Relaxed structures from a DFT study of an adlayer of EtCp on Ni/Si-terminated NiSi(010) (axes b < a < c)

They can include metastable forms and reference structures, such as a clean host or a free molecule. Learned potentials proposed many of the starting structures, and made any amorphous part.

A slab (C42H54Ni60Si60), relaxed in rev-vdW-DF2 with the first 48 atoms held:
216
Lattice="15.2252 0 0 -4.7476 11.3801 0 0 0 27.5" pbc="T T F"
Ni 6.304 1.151 6
Ni 13.917 1.151 6
Ni 0.941 2.584 6
Ni 8.554 2.584 6
Si 3.21 2.788 6
Si 10.822 2.788 6
Si -1.292 3.429 6
Si 6.32 3.429 6
Ni 2.184 4.944 6
Ni 9.797 4.944 6
Ni 4.434 6.378 6
Ni 12.046 6.378 6
Si -0.91 6.582 6
Si 6.702 6.582 6
Si 2.2 7.222 6
Si 9.813 7.222 6
Ni -1.936 8.738 6
Ni 5.677 8.738 6
Ni 0.314 10.171 6
Ni 7.926 10.171 6
Si 2.582 10.375 6
Si 10.195 10.375 6
Si -1.92 11.015 6
Si 5.693 11.015 6
Si 4.785 0.365 7.682
Si 12.397 0.365 7.682
Si 0.283 1.005 7.682
Si 7.895 1.005 7.682
Ni 2.552 1.209 7.682
Ni 10.164 1.209 7.682
Ni 4.801 2.643 7.682
Ni 12.414 2.643 7.682
Si 0.665 4.158 7.682
Si 8.277 4.158 7.682
Si 3.775 4.798 7.682
Si 11.388 4.798 7.682
Ni -1.569 5.003 7.682
Ni 6.044 5.003 7.682
Ni 0.681 6.436 7.682
Ni 8.294 6.436 7.682
Si 4.157 7.952 7.682
Si 11.77 7.952 7.682
Si -0.345 8.592 7.682
Si 7.268 8.592 7.682
Ni 1.924 8.796 7.682
Ni 9.537 8.796 7.682
Ni -3.439 10.229 7.682
Ni 4.174 10.229 7.682
Si 3.165 2.828 9.296
Si 10.799 2.789 9.326
Si 6.342 3.384 9.298
Si -0.937 6.581 9.321
Si 6.667 6.613 9.31
Si 9.82 7.178 9.308
Si 2.566 10.38 9.323
Si 10.142 10.404 9.302
Si -1.897 10.964 9.291
Ni 6.319 1.117 9.399
Ni 13.9 1.159 9.38
Ni 0.899 2.593 9.377
Ni 8.546 2.558 9.382
Si -1.274 3.46 9.356
Ni 9.806 4.911 9.4
Ni 2.174 4.954 9.378
Ni 12.034 6.348 9.372
Ni 4.4 6.388 9.382
Si 2.232 7.259 9.354
Ni -1.926 8.698 9.4
Ni 5.666 8.75 9.376
Ni 0.314 10.146 9.366
Ni 7.882 10.181 9.387
Si 5.712 11.057 9.364
Ni 2.536 1.19 10.894
Ni 4.785 2.62 10.929
Ni 12.43 2.69 10.949
Ni 6.031 4.979 10.917
Ni 0.713 6.475 10.928
Ni 9.516 8.771 10.939
Ni -3.461 10.21 10.923
Ni 4.196 10.279 10.949
Si 4.714 0.377 10.98
Si 0.281 0.909 11.047
Si 8.211 4.174 10.996
Ni 8.276 6.42 10.962
Si 11.683 7.962 10.981
Si 12.378 0.442 11.067
Ni 10.183 1.26 11.116
Si 0.647 4.233 11.053
Si 3.777 4.707 11.052
Si 11.434 4.829 11.148
Ni -1.553 5.037 11.089
Si 4.15 8.032 11.058
Si 7.262 8.505 11.054
Si -0.261 8.613 11.11
Ni 1.959 8.844 11.098
Si 7.947 1.035 11.158
Ni 0.893 2.549 12.416
Ni 4.372 6.349 12.429
Ni 7.876 10.136 12.439
Ni -1.956 8.713 12.499
Ni 6.248 1.095 12.562
Si 3.183 2.641 12.612
Si 6.198 3.372 12.584
Ni 9.751 4.915 12.575
Si 6.666 6.434 12.634
Si -0.896 6.626 12.624
Si 9.693 7.195 12.632
Si 10.164 10.233 12.634
Si -2.038 10.988 12.562
Ni 13.918 1.008 12.669
Ni 8.47 2.786 12.713
Si 10.839 2.846 12.675
Si -1.266 3.317 12.671
Ni 2.181 4.799 12.667
Ni 11.974 6.573 12.683
Si 2.208 7.112 12.672
Ni 5.679 8.586 12.675
Ni 0.226 10.356 12.687
Si 2.595 10.413 12.67
Si 5.713 10.898 12.676
C -3.228 8.26 14.104
C 10.734 9.14 14.148
C 3.629 1.536 14.153
C 11.925 2.63 14.244
C 7.102 5.312 14.161
C 0.132 6.39 14.22
C 3.671 10.18 14.242
C 2.501 0.487 14.318
C 4.85 0.601 14.282
C 5.985 4.255 14.331
C 8.329 4.381 14.275
H -2.258 8.804 14.326
C 12.77 1.353 14.404
C 13.053 3.675 14.403
C 1 5.13 14.39
C 1.242 7.45 14.387
C 9.675 8.051 14.434
C 4.539 8.918 14.414
C 4.774 11.248 14.394
H 1.482 0.888 14.451
H 9.174 0.906 14.47
H 5.818 1.11 14.52
H 0.496 4.174 14.541
H 4.963 4.645 14.465
H 12.733 4.718 14.51
H 9.3 4.894 14.498
H 0.905 8.492 14.466
H 12.241 0.411 14.558
H 4.018 7.973 14.576
H 8.681 8.42 14.724
H 3.64 2.185 15.055
H 11.275 2.736 15.14
H 7.106 5.95 15.07
H -0.546 6.47 15.104
C 11.736 7.202 15.088
H 10.838 9.773 15.053
H 3.016 10.277 15.135
C 7.915 3.428 15.348
C -0.329 11.022 15.342
C 13.737 1.714 15.448
C 6.548 3.39 15.396
C 1.966 5.505 15.422
C 10.395 7.149 15.386
C 5.508 9.312 15.446
C -1.697 10.993 15.38
C 13.869 3.078 15.489
C 2.067 6.875 15.469
C 5.6 10.68 15.482
H -2.712 6.635 15.604
H 7.057 7.874 15.679
H 10.158 11.344 15.68
H 9.668 2.272 15.788
H 1.409 9.851 15.808
H 2.393 3.501 15.996
H 5.953 2.781 16.077
H -0.698 3.64 16.15
H 2.715 7.449 16.13
H -2.299 10.386 16.056
H 6.261 11.249 16.138
C 14.411 0.708 16.327
C 8.841 2.76 16.322
C 2.643 4.521 16.33
H 3.742 4.612 16.267
H 8.783 6.077 16.328
H 4.966 6.64 16.259
C 6.295 8.371 16.305
C 0.571 10.337 16.328
C 9.792 6.453 16.561
H -0.591 8.516 16.627
H 7.734 0.919 16.663
H 1.017 1.79 16.8
H 10.413 5.582 16.835
H 13.632 0.134 16.867
H 9.327 3.548 16.928
C 5.465 7.287 16.997
H 1.044 11.116 16.956
H 6.85 8.96 17.055
C 8.177 1.742 17.244
C -0.123 9.314 17.224
C 0.194 1.277 17.321
H 9.121 8.308 17.511
H 6.102 6.645 17.625
H 4.689 7.731 17.64
C 2.217 4.696 17.795
C 9.696 7.406 17.769
H -0.906 9.782 17.841
H 0.635 0.477 17.934
H 8.915 1.303 17.93
H 7.382 2.202 17.851
H 1.126 4.597 17.9
H 0.602 8.841 17.902
H -0.278 2.001 18.002
H 10.698 7.724 18.091
H 2.498 5.692 18.168
H 2.695 3.941 18.437
H 9.197 6.912 18.617

A slab (C42H54Ni60Si60), relaxed in rev-vdW-DF2 with the first 48 atoms held:
216
Lattice="15.2252 0 0 -4.7476 11.3801 0 0 0 27.5" pbc="T T F"
Ni 6.304 1.151 6
Ni 13.917 1.151 6
Ni 0.941 2.584 6
Ni 8.554 2.584 6
Si 3.21 2.788 6
Si 10.822 2.788 6
Si -1.292 3.429 6
Si 6.32 3.429 6
Ni 2.184 4.944 6
Ni 9.797 4.944 6
Ni 4.434 6.378 6
Ni 12.046 6.378 6
Si -0.91 6.582 6
Si 6.702 6.582 6
Si 2.2 7.222 6
Si 9.813 7.222 6
Ni -1.936 8.738 6
Ni 5.677 8.738 6
Ni 0.314 10.171 6
Ni 7.926 10.171 6
Si 2.582 10.375 6
Si 10.195 10.375 6
Si -1.92 11.015 6
Si 5.693 11.015 6
Si 4.785 0.365 7.682
Si 12.397 0.365 7.682
Si 0.283 1.005 7.682
Si 7.895 1.005 7.682
Ni 2.552 1.209 7.682
Ni 10.164 1.209 7.682
Ni 4.801 2.643 7.682
Ni 12.414 2.643 7.682
Si 0.665 4.158 7.682
Si 8.277 4.158 7.682
Si 3.775 4.798 7.682
Si 11.388 4.798 7.682
Ni -1.569 5.003 7.682
Ni 6.044 5.003 7.682
Ni 0.681 6.436 7.682
Ni 8.294 6.436 7.682
Si 4.157 7.952 7.682
Si 11.77 7.952 7.682
Si -0.345 8.592 7.682
Si 7.268 8.592 7.682
Ni 1.924 8.796 7.682
Ni 9.537 8.796 7.682
Ni -3.439 10.229 7.682
Ni 4.174 10.229 7.682
Si 3.166 2.827 9.298
Si 10.801 2.789 9.327
Si 6.339 3.384 9.299
Si -0.935 6.576 9.326
Si 6.665 6.614 9.307
Si 9.825 7.178 9.306
Si 2.562 10.381 9.32
Si 10.142 10.406 9.3
Si -1.897 10.965 9.292
Ni 6.318 1.118 9.4
Ni 13.9 1.16 9.38
Ni 0.899 2.594 9.38
Ni 8.546 2.559 9.382
Si -1.272 3.463 9.359
Ni 9.807 4.911 9.4
Ni 2.174 4.953 9.378
Ni 12.037 6.347 9.372
Ni 4.399 6.387 9.38
Si 2.229 7.255 9.353
Ni -1.926 8.697 9.399
Ni 5.665 8.75 9.376
Ni 0.312 10.146 9.366
Ni 7.882 10.182 9.386
Si 5.711 11.058 9.363
Ni 2.536 1.191 10.896
Ni 4.783 2.622 10.935
Ni 6.028 4.982 10.916
Ni 0.712 6.471 10.935
Ni 9.519 8.772 10.934
Ni -3.46 10.207 10.921
Ni 4.191 10.277 10.941
Si 4.713 0.379 10.981
Si 0.279 0.907 11.049
Ni 12.436 2.692 10.951
Si 8.207 4.178 10.992
Ni 8.278 6.424 10.954
Si 11.688 7.96 10.984
Si 7.264 8.506 11.049
Si 12.374 0.443 11.065
Ni 10.184 1.265 11.115
Si 0.653 4.23 11.059
Si 3.774 4.71 11.058
Si 11.439 4.838 11.147
Ni -1.548 5.029 11.107
Si 4.145 8.03 11.056
Si -0.262 8.604 11.106
Ni 1.956 8.84 11.089
Si 7.946 1.036 11.159
Ni 0.898 2.542 12.418
Ni 4.371 6.353 12.435
Ni 7.871 10.134 12.437
Ni -1.947 8.706 12.502
Ni 6.244 1.095 12.565
Si 3.183 2.642 12.621
Si 6.204 3.374 12.583
Ni 9.746 4.931 12.562
Si 6.669 6.44 12.628
Si -0.888 6.61 12.644
Si 9.695 7.207 12.632
Si 10.162 10.231 12.628
Si -2.034 10.982 12.557
Ni 13.907 0.997 12.672
Ni 8.475 2.789 12.706
Si 10.834 2.876 12.658
Si -1.247 3.307 12.688
Ni 2.181 4.8 12.678
Ni 11.977 6.574 12.693
Si 2.201 7.114 12.678
Ni 5.679 8.589 12.666
Ni 0.225 10.351 12.68
Si 2.588 10.406 12.661
Si 5.696 10.896 12.667
C -3.22 8.264 14.101
C 10.745 9.151 14.146
C 3.618 1.533 14.161
C 11.908 2.643 14.223
C 7.12 5.324 14.154
C 0.146 6.388 14.245
C 3.659 10.166 14.232
C 2.499 0.472 14.314
C 4.847 0.609 14.293
C 12.666 1.315 14.344
C 6.003 4.269 14.323
C 8.345 4.391 14.27
H -2.249 8.804 14.324
H 12.077 0.403 14.447
H 1.475 0.863 14.448
H 9.131 0.903 14.45
C 13.099 3.608 14.437
C 1.045 5.148 14.437
C 1.227 7.479 14.385
C 9.684 8.065 14.435
H 0.864 8.514 14.436
C 4.547 8.918 14.408
C 4.745 11.249 14.384
H 5.812 1.122 14.53
H 4.985 4.672 14.452
H 9.316 4.9 14.495
H 0.546 4.193 14.614
H 12.843 4.66 14.61
H 4.04 7.965 14.573
H 8.69 8.437 14.725
H 10.859 9.796 15.041
H 3.61 2.176 15.068
H 11.256 2.758 15.116
H 7.123 5.964 15.062
H -0.533 6.471 15.128
C 11.741 7.205 15.082
H 3.001 10.253 15.124
C 7.928 3.439 15.343
C -0.328 11.022 15.345
C 13.617 1.558 15.43
C 6.561 3.406 15.392
C 10.4 7.159 15.385
C 5.507 9.33 15.443
C -1.695 10.978 15.374
C 13.864 2.906 15.507
C 2.008 5.579 15.461
C 2.064 6.95 15.479
C 5.57 10.699 15.481
H -2.707 6.635 15.597
H 3.614 4.201 15.741
H 7.084 7.926 15.668
H 9.475 10.927 15.732
H 9.664 2.256 15.779
H 1.408 9.85 15.821
H -2.293 10.362 16.045
H 5.963 2.802 16.076
H 2.705 7.548 16.126
H 6.213 11.28 16.142
H -0.688 3.401 16.205
C 14.028 0.444 16.345
C 8.851 2.765 16.316
H 1.549 2.912 16.265
C 2.817 4.675 16.342
H 8.786 6.092 16.329
H 5.026 6.652 16.252
C 6.317 8.407 16.299
C 0.572 10.344 16.336
C 9.796 6.467 16.561
H 0.904 0.876 16.747
H 7.719 0.944 16.683
H -0.592 8.527 16.651
H 10.415 5.597 16.84
H 13.133 0.175 16.941
H 9.355 3.55 16.91
C 2.01 3.567 17.015
C 5.512 7.305 16.991
H 6.863 9.008 17.046
H 1.047 11.127 16.956
H 3.332 5.286 17.101
C -0.125 9.331 17.241
C -0.033 0.703 17.293
C 8.177 1.766 17.252
H 9.124 8.325 17.505
H 1.207 3.985 17.642
H 6.165 6.673 17.613
H 4.729 7.73 17.638
H 2.652 2.941 17.654
C 9.7 7.425 17.765
H 8.913 1.324 17.939
H -0.22 1.583 17.927
H 7.393 2.244 17.859
H 0.598 8.864 17.925
H -0.909 9.806 17.851
H -4.626 11.22 17.959
H 10.703 7.746 18.084
H 9.203 6.934 18.616

A slab (C42H54Ni60Si60), relaxed in rev-vdW-DF2 with the first 48 atoms held:
216
Lattice="15.2252 0 0 -4.7476 11.3801 0 0 0 27.5" pbc="T T F"
Ni 6.304 1.151 6
Ni 13.917 1.151 6
Ni 0.941 2.584 6
Ni 8.554 2.584 6
Si 3.21 2.788 6
Si 10.822 2.788 6
Si -1.292 3.429 6
Si 6.32 3.429 6
Ni 2.184 4.944 6
Ni 9.797 4.944 6
Ni 4.434 6.378 6
Ni 12.046 6.378 6
Si -0.91 6.582 6
Si 6.702 6.582 6
Si 2.2 7.222 6
Si 9.813 7.222 6
Ni -1.936 8.738 6
Ni 5.677 8.738 6
Ni 0.314 10.171 6
Ni 7.926 10.171 6
Si 2.582 10.375 6
Si 10.195 10.375 6
Si -1.92 11.015 6
Si 5.693 11.015 6
Si 4.785 0.365 7.682
Si 12.397 0.365 7.682
Si 0.283 1.005 7.682
Si 7.895 1.005 7.682
Ni 2.552 1.209 7.682
Ni 10.164 1.209 7.682
Ni 4.801 2.643 7.682
Ni 12.414 2.643 7.682
Si 0.665 4.158 7.682
Si 8.277 4.158 7.682
Si 3.775 4.798 7.682
Si 11.388 4.798 7.682
Ni -1.569 5.003 7.682
Ni 6.044 5.003 7.682
Ni 0.681 6.436 7.682
Ni 8.294 6.436 7.682
Si 4.157 7.952 7.682
Si 11.77 7.952 7.682
Si -0.345 8.592 7.682
Si 7.268 8.592 7.682
Ni 1.924 8.796 7.682
Ni 9.537 8.796 7.682
Ni -3.439 10.229 7.682
Ni 4.174 10.229 7.682
Si 3.164 2.827 9.297
Si 10.8 2.789 9.326
Si 6.341 3.383 9.297
Si -0.936 6.581 9.322
Si 6.666 6.614 9.308
Si 9.823 7.178 9.307
Si 2.565 10.379 9.322
Si 10.143 10.403 9.303
Si -1.9 10.964 9.293
Ni 6.319 1.116 9.399
Ni 13.901 1.16 9.379
Ni 0.899 2.593 9.379
Ni 8.547 2.557 9.38
Si -1.273 3.461 9.357
Ni 9.806 4.911 9.4
Ni 2.173 4.955 9.377
Ni 12.035 6.348 9.372
Ni 4.399 6.388 9.383
Si 2.23 7.259 9.355
Ni -1.927 8.699 9.4
Ni 5.665 8.75 9.375
Ni 0.312 10.145 9.367
Ni 7.882 10.181 9.389
Si 5.712 11.057 9.363
Ni 2.534 1.19 10.897
Ni 4.783 2.621 10.929
Ni 12.432 2.691 10.949
Ni 6.031 4.978 10.914
Ni 0.712 6.476 10.931
Ni 9.516 8.769 10.939
Ni -3.462 10.209 10.928
Ni 4.197 10.279 10.946
Si 4.71 0.377 10.979
Si 0.28 0.909 11.048
Si 8.21 4.173 10.994
Ni 8.277 6.418 10.957
Si 11.686 7.962 10.983
Si 12.382 0.444 11.066
Ni 10.184 1.26 11.115
Si 0.649 4.233 11.055
Si 3.776 4.707 11.051
Si 11.437 4.829 11.147
Ni -1.551 5.038 11.092
Si 4.151 8.032 11.06
Si 7.26 8.502 11.054
Si -0.264 8.613 11.114
Ni 1.959 8.845 11.098
Si 7.948 1.041 11.156
Ni 0.894 2.549 12.418
Ni 4.375 6.346 12.428
Ni 7.878 10.133 12.432
Ni -1.955 8.71 12.509
Ni 6.241 1.105 12.553
Si 3.184 2.64 12.615
Si 6.196 3.379 12.586
Ni 9.753 4.913 12.57
Si 6.669 6.43 12.629
Si -0.892 6.623 12.634
Si 9.692 7.192 12.631
Si 10.161 10.23 12.637
Si -2.04 10.986 12.565
Ni 13.918 1.008 12.671
Ni 8.471 2.786 12.713
Si 10.84 2.846 12.674
Si -1.263 3.318 12.672
Ni 2.183 4.797 12.671
Ni 11.973 6.574 12.687
Si 2.208 7.109 12.668
Ni 5.677 8.581 12.684
Ni 0.224 10.358 12.687
Si 2.588 10.432 12.658
Si 5.723 10.896 12.666
C -3.243 8.254 14.109
C 3.63 1.534 14.155
C 11.925 2.633 14.244
C 7.118 5.314 14.156
C 0.143 6.389 14.23
C 10.717 9.133 14.153
C 3.662 10.204 14.226
C 2.502 0.485 14.321
C 4.851 0.6 14.284
C 5.994 4.265 14.336
C 8.339 4.377 14.269
H -2.275 8.8 14.329
C 12.771 1.357 14.407
C 13.053 3.678 14.403
C 1.019 5.135 14.406
C 1.248 7.458 14.387
C 9.658 8.041 14.438
C 4.487 8.919 14.392
C 4.799 11.236 14.391
H 1.483 0.887 14.455
H 9.232 0.902 14.486
H 5.819 1.109 14.521
H 4.974 4.662 14.476
H 12.732 4.722 14.507
H 9.311 4.888 14.493
H 3.954 7.978 14.54
H 0.905 8.498 14.457
H 12.242 0.414 14.562
H 0.522 4.176 14.563
H 8.656 8.397 14.723
H 3.642 2.182 15.058
H 11.276 2.741 15.14
H 7.139 5.96 15.058
H -0.534 6.472 15.116
C 11.722 7.199 15.097
H 10.821 9.765 15.059
H 3.008 10.315 15.119
C 7.924 3.428 15.346
C -0.328 11.02 15.343
C 13.74 1.72 15.449
C 6.556 3.397 15.399
C 1.987 5.524 15.431
C 10.38 7.143 15.393
C 5.466 9.262 15.42
C -1.695 10.991 15.382
C 13.869 3.083 15.488
C 2.08 6.894 15.47
C 5.616 10.628 15.466
H -2.724 6.634 15.614
H 10.161 11.351 15.675
H 9.677 2.272 15.786
H 1.411 9.848 15.809
H 5.953 7.25 15.915
H 2.539 3.539 15.976
H 5.96 2.79 16.081
H -0.695 3.647 16.146
H 2.734 7.47 16.125
H -2.297 10.383 16.058
H 6.295 11.173 16.124
C 14.421 0.716 16.325
C 8.848 2.757 16.32
H 8.761 6.092 16.343
C 6.1 8.258 16.334
C 0.574 10.335 16.329
C 2.684 4.565 16.351
H 3.773 4.75 16.361
H 7.189 8.424 16.401
C 9.778 6.45 16.57
H -0.587 8.514 16.63
H 7.741 0.914 16.654
H 1.028 1.807 16.774
H 10.388 5.57 16.835
H 13.648 0.144 16.875
H 9.331 3.544 16.93
H 1.047 11.115 16.956
C 8.184 1.735 17.238
C -0.12 9.313 17.226
C 0.216 1.288 17.305
H 9.146 8.312 17.541
H 4.413 8.126 17.717
C 5.5 8.305 17.747
H 7.389 2.192 17.847
H 1.064 4.48 17.816
C 2.15 4.66 17.788
C 9.708 7.397 17.784
H -0.902 9.781 17.842
H 0.669 0.489 17.911
H 8.923 1.294 17.922
H 0.606 8.841 17.904
H -0.251 2.009 17.994
H 10.718 7.698 18.099
H 2.332 5.661 18.206
H 5.661 9.289 18.211
H 2.637 3.92 18.44
H 5.954 7.539 18.394
H 9.208 6.907 18.633

A slab (C49H63Ni60Si60), relaxed in rev-vdW-DF2 with the first 48 atoms held:
232
Lattice="15.2252 0 0 -4.7476 11.3801 0 0 0 27.5" pbc="T T F"
Ni 6.304 1.151 6
Ni 13.917 1.151 6
Ni 0.941 2.584 6
Ni 8.554 2.584 6
Si 3.21 2.788 6
Si 10.822 2.788 6
Si -1.292 3.429 6
Si 6.32 3.429 6
Ni 2.184 4.944 6
Ni 9.797 4.944 6
Ni 4.434 6.378 6
Ni 12.046 6.378 6
Si -0.91 6.582 6
Si 6.702 6.582 6
Si 2.2 7.222 6
Si 9.813 7.222 6
Ni -1.936 8.738 6
Ni 5.677 8.738 6
Ni 0.314 10.171 6
Ni 7.926 10.171 6
Si 2.582 10.375 6
Si 10.195 10.375 6
Si -1.92 11.015 6
Si 5.693 11.015 6
Si 4.785 0.365 7.682
Si 12.397 0.365 7.682
Si 0.283 1.005 7.682
Si 7.895 1.005 7.682
Ni 2.552 1.209 7.682
Ni 10.164 1.209 7.682
Ni 4.801 2.643 7.682
Ni 12.414 2.643 7.682
Si 0.665 4.158 7.682
Si 8.277 4.158 7.682
Si 3.775 4.798 7.682
Si 11.388 4.798 7.682
Ni -1.569 5.003 7.682
Ni 6.044 5.003 7.682
Ni 0.681 6.436 7.682
Ni 8.294 6.436 7.682
Si 4.157 7.952 7.682
Si 11.77 7.952 7.682
Si -0.345 8.592 7.682
Si 7.268 8.592 7.682
Ni 1.924 8.796 7.682
Ni 9.537 8.796 7.682
Ni -3.439 10.229 7.682
Ni 4.174 10.229 7.682
Ni 13.928 1.121 9.32
Ni 8.528 2.553 9.34
Si 10.773 2.788 9.301
Si -1.247 3.409 9.286
Ni 9.768 4.948 9.333
Si -0.983 6.624 9.3
Si 2.228 7.211 9.344
Ni 5.685 8.725 9.331
Ni 0.284 10.187 9.347
Si 2.561 10.414 9.314
Si 5.724 11.004 9.33
Ni 0.95 2.55 9.377
Si 3.23 2.732 9.389
Si 6.304 3.393 9.355
Ni 2.203 4.92 9.389
Ni 4.453 6.363 9.372
Ni 11.995 6.404 9.409
Si 6.728 6.548 9.376
Si 9.781 7.251 9.384
Ni -1.976 8.772 9.363
Ni 7.938 10.148 9.396
Si 10.226 10.337 9.422
Si -1.993 11.046 9.414
Ni 6.285 1.127 9.451
Ni 12.445 2.65 10.841
Si 0.545 4.19 10.944
Ni 0.613 6.475 10.906
Si 12.417 0.418 10.992
Ni 10.21 1.192 11.027
Si 3.864 4.702 11
Si 11.381 4.719 10.968
Ni -1.582 4.99 10.971
Si 4.183 8.046 10.982
Si 7.263 8.534 11.044
Si -0.319 8.615 10.992
Ni 1.948 8.868 10.977
Ni 4.204 10.285 10.967
Si 4.705 0.311 11.11
Si 0.192 0.991 11.093
Si 7.971 1.016 11.109
Ni 4.791 2.62 11.146
Si 8.322 4.096 11.054
Ni 6.118 4.92 11.069
Ni 8.329 6.391 11.082
Si 11.727 8.033 11.087
Ni 2.529 1.215 11.155
Ni 9.53 8.793 11.156
Ni -3.511 10.298 11.289
Ni 2.1 4.976 12.284
Ni 0.812 2.617 12.45
Ni 12.024 6.301 12.397
Ni 4.403 6.361 12.394
Si 2.263 7.169 12.388
Ni 6.292 1.05 12.505
Ni 7.783 10.191 12.453
Si 11.046 2.74 12.618
Ni 9.89 4.756 12.612
Si -0.978 6.576 12.608
Si 6.628 6.628 12.56
Ni -1.896 8.687 12.573
Ni 13.753 1.289 12.7
Ni 8.731 2.55 12.692
Si 3.034 2.947 12.695
Si 6.505 3.271 12.685
Si 9.883 7.047 12.695
Ni 5.619 8.643 12.67
Ni 0.287 10.057 12.718
Si 2.546 10.395 12.676
Si -1.264 3.57 12.765
Si 9.985 10.526 12.82
Si -1.86 11.039 12.77
Si 5.681 10.977 12.758
H 0.812 5.903 14.226
C 3.585 10.089 14.234
H 9.046 4.832 14.263
H 4.718 5.039 14.344
C 4.343 8.768 14.312
H 12.891 1.059 14.424
C 8.5 3.864 14.437
C -0.277 5.858 14.419
H 3.739 7.858 14.406
H -1.597 8.563 14.427
C -1.031 9.54 14.35
C 6.995 3.938 14.51
C -0.858 4.444 14.505
H 10.225 8.551 14.505
C 4.733 11.081 14.519
C 3.531 3.091 14.566
H 6.628 4.977 14.579
C 9.76 7.554 14.561
H 4.335 2.342 14.67
C -1.741 10.829 14.73
H 9.162 0.72 14.77
H -0.017 3.759 14.758
C 13.878 0.779 14.856
C 3.939 4.491 14.873
H 7.584 8.118 14.865
H 0.976 8.773 14.949
C 0.309 9.632 14.865
H 8.8 10.009 14.921
C 9.621 10.747 14.891
H 2.893 10.125 15.094
H -2.78 10.749 15.069
H 11.631 6.441 15.18
C 8.43 7.527 15.209
C 5.333 8.999 15.344
C 10.581 6.64 15.383
H 10.819 2.028 15.52
C 2.403 2.857 15.51
C 8.943 3.067 15.518
C 5.539 10.341 15.538
H 1.852 1.922 15.578
H 10.913 3.777 15.571
C -1.788 4.523 15.639
C -0.714 6.515 15.634
C 3.931 0.089 15.678
C 6.654 3.091 15.664
C 0.349 10.766 15.782
C 14.47 1.46 15.902
H 12.776 3.717 15.942
C 3.161 4.984 15.873
H 5.816 8.202 15.904
H 5.646 2.921 16.032
C 10.355 2.92 15.978
H -0.353 7.483 15.977
H -3.466 8.93 16.008
C 10.51 10.687 16.085
H 11.888 0.246 16.154
H -0.93 2.491 16.183
C 7.797 2.579 16.218
H 7.067 0.056 16.313
H 3.689 0.966 16.274
C 2.219 3.959 16.298
C -1.627 5.714 16.34
H 3.211 5.994 16.288
C 8.465 6.674 16.286
C 9.815 6.145 16.389
C 0.081 0.569 16.634
C 6.374 10.968 16.601
C 11.117 9.475 16.722
C 1.418 11.03 16.799
H 6.446 6.823 17.015
H 10.306 8.763 16.962
H 2.224 8.998 16.974
H 7.837 1.936 17.096
H 7.148 5.213 17.108
H 7.749 9.332 17.059
H 10.466 0.268 17.172
H 10.142 5.459 17.165
C 7.378 6.285 17.244
H 0.488 3.411 17.45
H 5.804 0.442 17.477
H 0.644 0.847 17.524
C 10.517 2.837 17.5
C 1.329 4.119 17.49
H 0.892 5.13 17.48
H 12.192 6.835 17.49
C 1.802 9.788 17.614
C 7.045 10.002 17.573
C -2.268 6.06 17.655
H 11.575 2.703 17.772
H -2.449 10.437 17.769
H 9.963 1.99 17.927
H 10.143 3.741 18.003
H 12.418 5.176 18.033
C -3.304 9.777 17.985
H 0.926 9.372 18.134
H 6.3 9.376 18.09
H 7.61 10.559 18.336
H -0.711 7.424 18.369
H -2.907 8.85 18.42
H 2.563 10.037 18.369
C 7.764 6.518 18.711
C -1.282 6.551 18.721
C 2.106 3.916 18.801
H -3.927 10.262 18.752
H 2.516 2.896 18.853
H 2.95 4.618 18.871
H 8.013 7.574 18.896
H -0.563 5.768 18.998
H 8.641 5.915 18.993
H 6.939 6.237 19.381
H -1.82 6.852 19.632
H 1.458 4.073 19.677
